Relaxed structures from a DFT study of the gas-phase silylation SnCl4 + SiH2Cl2 → Sn(SiHCl2)Cl3 + HCl

They can include metastable forms and fragments. Learned potentials proposed many of the starting structures.

A free molecule (5 Cl, 1 H, 1 Si and 1 Sn atoms, singlet), relaxed in ωB97X-D3(BJ):
8
pbc="F F F"
Sn -0.618 0.859 -0.478
Cl -0.122 1.264 -2.687
Cl -2.826 0.235 -0.398
Cl -0.454 2.878 0.609
Cl 0.546 -2.622 -0.523
Si 0.874 -0.92 0.534
H 2.302 -0.559 0.473
Cl 0.298 -1.135 2.469
